Relaxed structures from a DFT study of CF3 adsorbed on bare W(110)

They can include metastable forms and reference structures, such as a clean host or a free molecule. Learned potentials proposed many of the starting structures, and made any amorphous part.

A slab (CF3W64), relaxed in r2SCAN+rVV10 with the first 32 atoms held:
68
Lattice="10.9511 0 0 -3.6504 10.3248 0 0 0 24" pbc="T T F"
W 0.913 1.291 5
W 3.65 1.291 5
W 6.388 1.291 5
W 9.126 1.291 5
W 0 3.872 5
W 2.738 3.872 5
W 5.476 3.872 5
W 8.213 3.872 5
W -0.913 6.453 5
W 1.825 6.453 5
W 4.563 6.453 5
W 7.301 6.453 5
W -1.825 9.034 5
W 0.913 9.034 5
W 3.65 9.034 5
W 6.388 9.034 5
W 0 0 7.235
W 2.738 0 7.235
W 5.476 0 7.235
W 8.213 0 7.235
W -0.913 2.581 7.235
W 1.825 2.581 7.235
W 4.563 2.581 7.235
W 7.301 2.581 7.235
W -1.825 5.162 7.235
W 0.913 5.162 7.235
W 3.65 5.162 7.235
W 6.388 5.162 7.235
W -2.738 7.744 7.235
W 0 7.744 7.235
W 2.738 7.744 7.235
W 5.476 7.744 7.235
W 0.911 1.287 9.478
W 3.651 1.291 9.469
W 6.387 1.293 9.476
W 9.125 1.291 9.482
W -0.006 3.871 9.477
W 2.732 3.868 9.477
W 5.467 3.878 9.479
W 8.211 3.872 9.476
W -0.907 6.448 9.476
W 1.834 6.447 9.496
W 4.564 6.459 9.477
W 7.301 6.452 9.469
W -1.824 9.033 9.475
W 0.919 9.031 9.477
W 3.649 9.04 9.477
W 6.391 9.037 9.478
W -0.001 0.001 11.643
W 5.475 0.006 11.634
W 8.218 0.012 11.639
W 1.823 2.559 11.617
W 4.553 2.584 11.64
W 7.294 2.586 11.638
W 10.029 2.573 11.639
W 6.382 5.172 11.64
W 9.12 5.161 11.634
W -2.735 7.743 11.639
W -0.016 7.755 11.623
W 5.496 7.753 11.617
W -0.911 10.323 11.639
W 0.883 5.165 11.676
W 3.666 5.152 11.709
W 2.725 7.771 11.676
C 2.894 5.698 13.713
F 1.515 5.32 13.935
F 2.79 7.124 13.935
F 3.508 5.265 14.802

A slab (CF3W64), relaxed in r2SCAN+rVV10 with the first 32 atoms held:
68
Lattice="10.9511 0 0 -3.6504 10.3248 0 0 0 24" pbc="T T F"
W 0.913 1.291 5
W 3.65 1.291 5
W 6.388 1.291 5
W 9.126 1.291 5
W 0 3.872 5
W 2.738 3.872 5
W 5.476 3.872 5
W 8.213 3.872 5
W -0.913 6.453 5
W 1.825 6.453 5
W 4.563 6.453 5
W 7.301 6.453 5
W -1.825 9.034 5
W 0.913 9.034 5
W 3.65 9.034 5
W 6.388 9.034 5
W 0 0 7.235
W 2.738 0 7.235
W 5.476 0 7.235
W 8.213 0 7.235
W -0.913 2.581 7.235
W 1.825 2.581 7.235
W 4.563 2.581 7.235
W 7.301 2.581 7.235
W -1.825 5.162 7.235
W 0.913 5.162 7.235
W 3.65 5.162 7.235
W 6.388 5.162 7.235
W -2.738 7.744 7.235
W 0 7.744 7.235
W 2.738 7.744 7.235
W 5.476 7.744 7.235
W 0.932 1.319 9.445
W 3.664 1.282 9.472
W 6.407 1.278 9.481
W 9.141 1.29 9.486
W -0.012 3.882 9.472
W 2.736 3.87 9.469
W 5.476 3.857 9.461
W 8.187 3.891 9.496
W 1.811 6.448 9.462
W 4.544 6.426 9.462
W -0.931 6.466 9.481
W 7.287 6.459 9.478
W -1.83 9.048 9.486
W 0.94 9.015 9.496
W 3.661 9.023 9.479
W 6.388 9.034 9.465
W 5.515 0.005 11.625
W 7.313 2.549 11.623
W 1.821 2.576 11.613
W 4.567 2.561 11.609
W 10.029 2.603 11.637
W 3.635 5.141 11.582
W -1.834 5.201 11.625
W 0.892 5.159 11.609
W -0.034 7.744 11.623
W 5.441 7.695 11.62
W -0.888 10.323 11.637
W 0.059 0.082 11.659
W 8.187 7.795 11.668
W 4.62 10.317 11.668
W 6.378 5.141 11.881
W 2.72 7.727 11.882
C 6.395 9.037 12.896
F 6.392 5.166 13.761
F 2.737 7.749 13.762
F 6.375 9 14.251

A slab (CF3W64), relaxed in r2SCAN+rVV10 with the first 32 atoms held:
68
Lattice="10.9511 0 0 -3.6504 10.3248 0 0 0 24" pbc="T T F"
W 0.913 1.291 5
W 3.65 1.291 5
W 6.388 1.291 5
W 9.126 1.291 5
W 0 3.872 5
W 2.738 3.872 5
W 5.476 3.872 5
W 8.213 3.872 5
W -0.913 6.453 5
W 1.825 6.453 5
W 4.563 6.453 5
W 7.301 6.453 5
W -1.825 9.034 5
W 0.913 9.034 5
W 3.65 9.034 5
W 6.388 9.034 5
W 0 0 7.235
W 2.738 0 7.235
W 5.476 0 7.235
W 8.213 0 7.235
W -0.913 2.581 7.235
W 1.825 2.581 7.235
W 4.563 2.581 7.235
W 7.301 2.581 7.235
W -1.825 5.162 7.235
W 0.913 5.162 7.235
W 3.65 5.162 7.235
W 6.388 5.162 7.235
W -2.738 7.744 7.235
W 0 7.744 7.235
W 2.738 7.744 7.235
W 5.476 7.744 7.235
W 6.408 9.062 9.445
W 0.912 1.289 9.469
W 3.65 1.276 9.461
W 6.362 1.31 9.496
W 9.114 1.301 9.473
W 2.719 3.845 9.463
W -0.014 3.867 9.461
W 5.462 3.878 9.478
W 8.195 3.885 9.481
W -0.885 6.434 9.496
W 1.836 6.442 9.478
W 4.563 6.452 9.464
W 7.296 6.467 9.486
W -1.811 9.026 9.473
W 0.931 9.022 9.481
W 3.666 9.034 9.486
W 8.204 0.023 11.636
W 1.81 2.56 11.582
W 7.293 2.62 11.625
W 10.018 2.579 11.61
W 3.618 5.115 11.619
W 9.092 5.163 11.624
W -2.713 7.742 11.636
W 0.039 7.748 11.624
W -0.908 10.305 11.609
W 1.837 10.292 11.624
W 7.297 10.32 11.613
W 6.364 5.213 11.669
W 2.794 7.737 11.668
W 5.533 7.825 11.659
W 4.553 2.559 11.881
W 0.896 5.146 11.88
C 4.562 6.461 12.897
F 4.569 2.585 13.76
F 0.919 5.17 13.76
F 4.534 6.43 14.252

A slab (CF3W64), relaxed in rev-vdW-DF2 with the first 32 atoms held:
68
Lattice="10.9873 0 0 -3.6624 10.3589 0 0 0 24.0792" pbc="T T F"
W 0.916 1.295 5.016
W 3.662 1.295 5.016
W 6.409 1.295 5.016
W 9.156 1.295 5.016
W 0 3.885 5.016
W 2.747 3.885 5.016
W 5.494 3.885 5.016
W 8.24 3.885 5.016
W -0.916 6.474 5.016
W 1.831 6.474 5.016
W 4.578 6.474 5.016
W 7.325 6.474 5.016
W -1.831 9.064 5.016
W 0.916 9.064 5.016
W 3.662 9.064 5.016
W 6.409 9.064 5.016
W 0 0 7.259
W 2.747 0 7.259
W 5.494 0 7.259
W 8.24 0 7.259
W -0.916 2.59 7.259
W 1.831 2.59 7.259
W 4.578 2.59 7.259
W 7.325 2.59 7.259
W -1.831 5.179 7.259
W 0.916 5.179 7.259
W 3.662 5.179 7.259
W 6.409 5.179 7.259
W -2.747 7.77 7.259
W 0 7.77 7.259
W 2.747 7.77 7.259
W 5.494 7.77 7.259
W 0.91 1.296 9.506
W 3.658 1.291 9.503
W 6.399 1.302 9.507
W 9.153 1.296 9.504
W 0.005 3.879 9.504
W 2.757 3.877 9.523
W 5.496 3.89 9.503
W 8.241 3.884 9.498
W -0.915 6.474 9.502
W 1.838 6.471 9.504
W 4.576 6.479 9.506
W 7.327 6.477 9.505
W -1.833 9.061 9.505
W 0.917 9.064 9.498
W 3.661 9.066 9.504
W 6.409 9.065 9.509
W 6.429 5.193 11.65
W -0.921 10.335 11.65
W 5.481 0.003 11.673
W 8.233 0.005 11.671
W 1.801 2.591 11.7
W 4.594 2.578 11.743
W 7.318 2.6 11.673
W 10.064 2.587 11.668
W -1.828 5.178 11.671
W 0.901 5.19 11.655
W 3.651 5.208 11.7
W -2.747 7.77 11.676
W 0.002 7.767 11.671
W 2.747 7.777 11.668
W 5.499 7.784 11.673
W 7.313 10.349 11.673
C 3.842 3.11 13.764
F 2.452 2.727 13.996
F 3.74 4.548 13.996
F 4.469 2.667 14.855

A slab (CF3W64), relaxed in vdW-DF2 with the first 32 atoms held:
68
Lattice="11.2424 0 0 -3.7475 10.5994 0 0 0 24.6384" pbc="T T F"
W 0.937 1.325 5.133
W 3.747 1.325 5.133
W 6.558 1.325 5.133
W 9.369 1.325 5.133
W 0 3.975 5.133
W 2.811 3.975 5.133
W 5.622 3.975 5.133
W 8.431 3.975 5.133
W -0.937 6.625 5.133
W 1.873 6.625 5.133
W 4.684 6.625 5.133
W 7.495 6.625 5.133
W -1.874 9.274 5.133
W 0.937 9.274 5.133
W 3.747 9.274 5.133
W 6.558 9.274 5.133
W 0 0 7.427
W 2.811 0 7.427
W 5.622 0 7.427
W 8.431 0 7.427
W -0.937 2.65 7.427
W 1.873 2.65 7.427
W 4.684 2.65 7.427
W 7.495 2.65 7.427
W -1.874 5.299 7.427
W 0.937 5.299 7.427
W 3.747 5.299 7.427
W 6.558 5.299 7.427
W -2.811 7.95 7.427
W 0 7.95 7.427
W 2.811 7.95 7.427
W 5.622 7.95 7.427
W 0.931 1.327 9.731
W 3.745 1.321 9.729
W 6.546 1.333 9.731
W 9.366 1.326 9.728
W 0.006 3.97 9.727
W 5.624 3.978 9.729
W 8.433 3.973 9.721
W -0.936 6.624 9.726
W 1.88 6.621 9.727
W 4.681 6.63 9.731
W 7.497 6.627 9.73
W -1.875 9.272 9.73
W 0.939 9.274 9.721
W 3.746 9.277 9.728
W 6.558 9.275 9.734
W 2.822 3.966 9.752
W 5.608 0.003 11.948
W 8.423 0.006 11.947
W 10.297 2.647 11.944
W 7.488 2.662 11.948
W -1.869 5.298 11.946
W 0.921 5.311 11.934
W 6.583 5.318 11.922
W 0.003 7.946 11.946
W 2.811 7.959 11.944
W 5.63 7.966 11.949
W -0.946 10.57 11.922
W 7.482 10.586 11.949
W 1.831 2.649 11.969
W 4.716 2.628 12.032
W 3.734 5.34 11.969
W 8.43 7.951 11.954
C 3.986 3.144 14.12
F 2.567 2.756 14.351
F 3.879 4.611 14.352
F 4.612 2.7 15.23

A slab (CF3W64), relaxed in rev-vdW-DF2 with the first 32 atoms held:
68
Lattice="10.9873 0 0 -3.6624 10.3589 0 0 0 24.0792" pbc="T T F"
W 0.916 1.295 5.016
W 3.662 1.295 5.016
W 6.409 1.295 5.016
W 9.156 1.295 5.016
W 0 3.885 5.016
W 2.747 3.885 5.016
W 5.494 3.885 5.016
W 8.24 3.885 5.016
W -0.916 6.474 5.016
W 1.831 6.474 5.016
W 4.578 6.474 5.016
W 7.325 6.474 5.016
W -1.831 9.064 5.016
W 0.916 9.064 5.016
W 3.662 9.064 5.016
W 6.409 9.064 5.016
W 0 0 7.259
W 2.747 0 7.259
W 5.494 0 7.259
W 8.24 0 7.259
W -0.916 2.59 7.259
W 1.831 2.59 7.259
W 4.578 2.59 7.259
W 7.325 2.59 7.259
W -1.831 5.179 7.259
W 0.916 5.179 7.259
W 3.662 5.179 7.259
W 6.409 5.179 7.259
W -2.747 7.77 7.259
W 0 7.77 7.259
W 2.747 7.77 7.259
W 5.494 7.77 7.259
W 0.923 1.296 9.505
W 3.669 1.277 9.504
W 6.419 1.302 9.524
W 9.168 1.335 9.464
W 0 3.885 9.503
W 2.759 3.865 9.517
W 8.228 3.904 9.517
W 1.819 6.434 9.464
W -0.923 6.473 9.504
W 4.568 6.468 9.524
W 7.318 6.492 9.504
W 0.923 9.047 9.511
W -1.831 9.064 9.509
W 3.663 9.064 9.479
W 6.402 9.082 9.511
W 5.494 3.885 9.551
W 10.048 2.601 11.648
W 0.939 5.168 11.648
W 0.018 0.013 11.668
W 8.268 0.08 11.676
W 4.547 2.495 11.718
W 1.849 2.568 11.67
W 7.343 2.565 11.725
W 3.644 5.204 11.724
W 9.137 5.201 11.67
W 6.44 5.274 11.718
W 2.72 7.688 11.676
W -0.018 7.756 11.669
W 8.226 7.785 11.665
W 5.471 7.867 11.69
W -0.901 10.342 11.665
W 1.854 10.261 11.69
C 3.661 9.065 12.938
F 5.928 2.644 13.326
F 5.059 5.122 13.326
F 3.66 9.065 14.309

A slab (CF3W64), relaxed in vdW-DF2 with the first 32 atoms held:
68
Lattice="11.2424 0 0 -3.7475 10.5994 0 0 0 24.6384" pbc="T T F"
W 0.937 1.325 5.133
W 3.747 1.325 5.133
W 6.558 1.325 5.133
W 9.369 1.325 5.133
W 0 3.975 5.133
W 2.811 3.975 5.133
W 5.622 3.975 5.133
W 8.431 3.975 5.133
W -0.937 6.625 5.133
W 1.873 6.625 5.133
W 4.684 6.625 5.133
W 7.495 6.625 5.133
W -1.874 9.274 5.133
W 0.937 9.274 5.133
W 3.747 9.274 5.133
W 6.558 9.274 5.133
W 0 0 7.427
W 2.811 0 7.427
W 5.622 0 7.427
W 8.431 0 7.427
W -0.937 2.65 7.427
W 1.873 2.65 7.427
W 4.684 2.65 7.427
W 7.495 2.65 7.427
W -1.874 5.299 7.427
W 0.937 5.299 7.427
W 3.747 5.299 7.427
W 6.558 5.299 7.427
W -2.811 7.95 7.427
W 0 7.95 7.427
W 2.811 7.95 7.427
W 5.622 7.95 7.427
W 0.944 1.326 9.728
W 3.754 1.306 9.727
W 9.381 1.367 9.685
W 0 3.975 9.727
W 2.824 3.954 9.744
W 8.419 3.996 9.744
W -0.945 6.624 9.728
W 1.861 6.582 9.685
W 7.489 6.643 9.727
W -1.874 9.275 9.732
W 0.947 9.255 9.735
W 3.747 9.275 9.703
W 6.548 9.294 9.735
W 6.571 1.333 9.752
W 5.621 3.975 9.785
W 4.671 6.617 9.752
W 0.015 0.018 11.943
W 1.891 2.62 11.945
W 10.28 2.665 11.923
W 0.962 5.285 11.923
W 9.351 5.329 11.945
W -0.015 7.931 11.943
W 8.422 7.973 11.94
W -0.927 10.576 11.94
W 8.459 0.086 11.963
W 4.633 2.528 11.997
W 7.537 2.616 12
W 3.705 5.333 12
W 6.61 5.422 11.997
W 2.783 7.864 11.963
W 5.619 8.05 11.956
W 1.875 10.5 11.956
C 3.747 9.275 13.216
F 6.069 2.718 13.614
F 5.174 5.23 13.613
F 3.747 9.274 14.621
